Relaxed structures: Pm-3m YZn(110) on Pm-3m Ca3SnO(110)

2 cells of YZn(110) on 1 of Ca3SnO(110), with [1-10] along [001]; the film is strained by −4.3% and −4.3% in the plane and +3.0% along its normal. The learned potential PET-MAD placed the film on the substrate, for up to three pairs of terminations. DFT then relaxed up to 6 Å on each side of the interface, with the rest of the substrate held and the rest of the film rigid, and the same atoms of each slab alone.

The interface (21 Ca, 7 O, 7 Sn, 10 Y and 10 Zn atoms), relaxed in r2SCAN+rVV10:
55
Lattice="4.8088 0 0 0 6.8006 0 0 0 50.4" pbc="T T F"
Ca 2.397 5.445 7.249
Ca 4.806 3.309 8.558
O 2.398 3.603 8.602
Sn 4.805 6.731 8.654
Ca 2.404 1.62 10.09
Ca 2.404 5.021 10.433
Ca 4.808 0.031 11.995
Sn 4.806 3.364 12.012
O 2.401 6.799 12.025
Ca 2.404 1.7 13.684
Ca 2.404 5.101 13.684
Sn 0 0 15.384
Ca 0 3.4 15.384
O 2.404 3.4 15.384
Ca 2.404 1.7 17.084
Ca 2.404 5.101 17.084
Ca 0 0 18.784
O 2.404 0 18.784
Sn 0 3.4 18.784
Ca 2.404 1.7 20.485
Ca 2.404 5.101 20.485
Sn 0 0 22.185
Ca 0 3.4 22.185
O 2.404 3.4 22.185
Ca 2.404 1.7 23.885
Ca 2.404 5.101 23.885
Ca 0 0.02 25.586
Sn 0 3.353 25.558
O 2.404 6.79 25.567
Ca 2.404 5.002 27.134
Ca 2.404 1.594 27.483
O 2.404 3.49 28.756
Ca 4.808 3.288 28.945
Sn 4.808 6.721 29.077
Ca 2.403 5.064 30.39
Y 4.806 1.267 32.049
Zn 2.402 2.902 32.887
Y 4.806 4.749 32.919
Zn 2.402 6.633 33.08
Zn 4.803 2.908 35.11
Zn 4.803 6.688 35.06
Y 2.399 1.422 35.389
Y 2.4 4.794 35.422
Y 4.804 1.39 37.94
Zn 2.399 3.091 37.94
Y 4.804 4.791 37.94
Zn 2.399 6.491 37.94
Y 2.404 1.386 40.461
Y 2.404 4.786 40.461
Zn 0.001 3.089 40.664
Zn 0.001 6.489 40.664
Zn 2.401 3.087 42.918
Zn 2.401 6.487 42.918
Y 4.808 1.387 43.185
Y 4.808 4.787 43.185

The slab of Pm-3m Ca3SnO(110) alone (21 Ca, 7 O and 7 Sn atoms), relaxed in r2SCAN+rVV10:
35
Lattice="4.8088 0 0 0 6.8006 0 0 0 38.4" pbc="T T F"
Ca 2.397 5.445 7.663
Ca 4.806 3.309 8.973
O 2.398 3.603 9.017
Sn 4.805 6.731 9.069
Ca 2.404 1.62 10.505
Ca 2.404 5.021 10.847
Ca 4.808 0.031 12.41
Sn 4.806 3.364 12.427
O 2.401 6.799 12.44
Ca 2.404 1.7 14.099
Ca 2.404 5.101 14.099
Sn 0 0 15.799
Ca 0 3.4 15.799
O 2.404 3.4 15.799
Ca 2.404 1.7 17.499
Ca 2.404 5.101 17.499
Ca 0 0 19.199
O 2.404 0 19.199
Sn 0 3.4 19.199
Ca 2.404 1.7 20.899
Ca 2.404 5.101 20.899
Sn 0 0 22.599
Ca 0 3.4 22.599
O 2.404 3.4 22.599
Ca 2.404 1.7 24.299
Ca 2.404 5.101 24.299
Ca 0 0.028 25.984
O 2.404 0 25.97
Sn 0 3.359 25.997
Ca 2.404 5.027 27.553
Ca 2.404 1.641 27.878
Sn 4.808 6.747 29.325
Ca 4.808 3.324 29.402
O 2.403 3.621 29.365
Ca 2.404 5.451 30.721

The strained slab of Pm-3m YZn(110) alone (10 Y and 10 Zn atoms), relaxed in r2SCAN+rVV10:
20
Lattice="4.8088 0 0 0 6.8006 0 0 0 24" pbc="T T F"
Y 4.806 1.319 6.76
Y 4.806 4.72 6.754
Zn 2.401 3.018 7.024
Zn 2.401 6.417 7.021
Zn 4.802 3.022 9.278
Zn 4.802 6.418 9.278
Y 2.395 1.317 9.482
Y 2.395 4.717 9.481
Y 4.798 1.324 12.001
Zn 2.394 3.024 12.001
Y 4.798 4.724 12.001
Zn 2.394 6.424 12.001
Y 2.399 1.319 14.522
Y 2.399 4.719 14.522
Zn 4.805 3.022 14.725
Zn 4.805 6.423 14.725
Zn 2.396 3.02 16.98
Zn 2.396 6.42 16.98
Y 4.803 1.321 17.246
Y 4.803 4.721 17.246
